Relaxed surfaces of PISc4C2 (R-3m)

Miller indices refer to the conventional cell with roughly a = 3.5 Å, c = 38.5 Å. A slab's termination, or an adsorbate's site, needn't be the most stable one. Unless it was free, the lattice is the bulk crystal's, which may come from another functional.

A (0001) slab (2 C, 1 I, 1 P and 4 Sc atoms), relaxed in r2SCAN+rVV10 with the first 3 atoms held:
8
Lattice="3.5497 0 0 -1.7749 3.0741 0 0 0 25.2219" pbc="T T F"
C 0 2.049 10.765
Sc 0 0 12.189
P 1.775 1.025 13.791
I 0 0 7.561
Sc 1.775 1.025 9.695
Sc 0 2.049 15.338
C 0 0 16.858
Sc 1.775 1.025 17.705
